Relaxed point defects in Y16Pt7Ge8 (Pm)

Each is one defect in a periodic cell, named by the atoms that it adds and removes. Nearby atoms may have rearranged, and its site needn't be the most stable one. Unless it was free, the lattice is the bulk crystal's, which may come from another functional.

One interstitial H atom (Ge16HPt14Y32), relaxed in PBEsol with the lattice free:
63
Lattice="11.4895 0.0127 0.0083 -8.8309 -8.5048 -7.2573 -8.812 8.4801 -7.2511" pbc="T T T"
Pt -8.899 -0.004 -12.413
H -13.568 0.776 -12.032
Y -11.674 0.04 -11.254
Y -6.098 -0.012 -11.323
Y -3.114 2.083 -10.475
Y -3.185 -2.192 -10.381
Y -8.881 -2.119 -10.436
Y -8.861 2.119 -10.433
Pt -0.34 -2.111 -9.362
Pt -6.051 2.107 -9.363
Pt -6.081 -2.127 -9.349
Pt -0.28 2.139 -9.298
Ge -10.178 -4.246 -8.78
Ge -4.399 -0.009 -8.752
Ge -4.388 4.215 -8.768
Ge -10.144 4.252 -8.764
Ge -4.424 -4.267 -8.712
Ge -10.133 -0.008 -8.703
Y -7.317 4.238 -7.852
Y -1.554 4.247 -7.852
Y -7.338 -4.248 -7.846
Y -1.577 -4.24 -7.847
Y -7.295 -0.001 -7.82
Y -1.577 -0.002 -7.849
Y -4.598 -2.17 -6.672
Y -4.59 2.162 -6.683
Y -4.589 6.288 -6.707
Y -4.617 -6.398 -6.602
Y 1.14 -6.34 -6.649
Y 1.155 -2.136 -6.636
Y 1.165 2.153 -6.624
Y 1.157 6.355 -6.631
Ge -1.748 -6.362 -5.764
Ge 3.98 -6.362 -5.75
Ge -1.762 2.126 -5.758
Ge -1.771 -2.117 -5.749
Ge 4.013 -2.113 -5.729
Ge 4.021 2.137 -5.729
Ge -1.781 6.393 -5.745
Ge 4.04 6.392 -5.718
Pt -0.075 0.008 -5.156
Pt -5.852 -4.244 -5.145
Pt -0.122 -4.236 -5.146
Pt -5.839 4.239 -5.141
Pt -0.124 4.256 -5.135
Y -3.024 -4.251 -4.061
Y 2.723 -4.244 -4.075
Y 2.747 0.014 -4.067
Y -3.033 4.251 -4.069
Y 2.72 4.251 -4.059
Y -2.848 0.008 -3.994
Y -0.048 -2.116 -3.187
Y -0.051 2.124 -3.176
Y 5.653 -2.158 -3.144
Y 5.644 2.177 -3.133
Pt 2.751 -2.118 -2.111
Pt 8.49 -2.106 -2.093
Pt 2.747 2.122 -2.083
Pt 8.487 2.141 -2.09
Ge -1.329 0 -1.46
Ge 4.398 0.004 -1.464
Y 1.499 -0.004 -0.583
Y 7.226 0.015 -0.617
